Relaxed structures from a DFT study of interstitial Au in AuAl (P21/m)

They can include metastable forms and reference structures, such as a clean host or a free molecule. Learned potentials proposed many of the starting structures, and made any amorphous part.

A periodic cell (Al48Au49), relaxed in r2SCAN:
97
Lattice="12.6613 0 0.0009 0.4934 0 -12.6877 6.084 10.2602 6.3443" pbc="T T T"
Al 0.963 0.797 -11.55
Al 7.146 0.948 -11.619
Al 11.519 2.68 -10.961
Au 9.485 1.301 -10.694
Al 3.888 2.586 -10.634
Au 14.116 2.61 -9.578
Au 5.455 0.864 -9.534
Au 5.386 4.366 -9.531
Au 11.893 0.659 -9.312
Au 7.645 2.748 -9.334
Au 11.872 4.524 -9.343
Al 3.075 0.891 -8.41
Al 3.055 4.312 -8.39
Al 9.496 4.256 -8.447
Al 9.323 0.917 -8.227
Al 12.476 2.585 -7.465
Al 6.121 6.017 -7.511
Al 6.021 2.606 -7.403
Al 12.484 6.122 -7.365
Au 2.206 2.586 -6.478
Au 8.553 5.985 -6.519
Au 8.553 9.408 -6.494
Au 14.856 9.444 -6.534
Au 8.513 2.656 -6.441
Au 14.867 6.039 -6.433
Au 10.948 4.308 -6.251
Au 4.571 0.844 -6.234
Au 10.949 0.881 -6.245
Au 4.565 4.356 -6.232
Au 17.27 7.696 -6.233
Au 10.917 7.774 -6.209
Al 7.003 0.859 -5.256
Al 13.364 0.887 -5.192
Al 13.35 4.295 -5.208
Al 6.986 4.371 -5.221
Al 7.035 7.694 -5.23
Al 13.363 7.792 -5.213
Al 3.66 2.606 -4.32
Al 10.037 2.599 -4.341
Al 9.989 6.004 -4.342
Al 16.353 6.012 -4.278
Al 16.302 9.173 -4.319
Al 9.974 9.43 -4.293
Au 7.613 2.571 -3.252
Au 11.583 7.701 -3.251
Au 5.252 0.902 -3.225
Au 11.606 0.892 -3.201
Au 13.974 2.615 -3.153
Au 5.27 4.286 -3.212
Au 11.594 4.314 -3.181
Au 7.632 6.042 -3.164
Au 13.981 5.987 -3.194
Au 5.302 7.704 -3.143
Au 7.667 9.351 -3.141
Au 13.908 9.384 -3.113
Al 9.185 4.294 -2.166
Al 2.886 0.887 -2.083
Al 9.192 0.888 -2.138
Al 2.92 4.304 -2.045
Al 9.27 7.684 -2.027
Al 15.57 7.703 -2.039
Al 5.825 2.627 -1.18
Al 12.262 6.147 -1.202
Al 12.257 2.615 -1.143
Al 5.878 5.976 -1.135
Al 12.168 9.403 -1.143
Al 5.915 9.336 -1.025
Au 8.249 2.701 -0.293
Au 8.286 5.929 -0.152
Au 14.639 6.054 -0.169
Au 10.796 0.78 -0.118
Au 1.971 2.597 -0.122
Au 10.732 4.419 -0.094
Au 8.3 9.416 -0.101
Au 14.614 9.389 -0.122
Au 4.321 0.879 0.078
Au 4.34 4.322 0.147
Au 10.671 7.7 0.158
Au 17.029 7.669 0.15
Al 13.15 4.423 1.121
Al 6.822 7.65 1.131
Al 13.088 7.707 1.138
Al 6.748 4.251 1.159
Al 9.721 5.942 2.01
Al 16.104 9.44 2.016
Al 16.02 6.048 2.056
Al 9.765 9.412 2.066
Au 5.036 7.719 3.105
Au 11.324 7.683 3.145
Au 13.699 9.43 3.143
Au 7.379 5.963 3.181
Au 13.73 6.1 3.229
Au 7.399 9.429 3.164
Al 8.976 7.694 4.279
Al 15.345 7.78 4.284
Al 5.693 9.299 5.153
Al 11.943 9.436 5.157
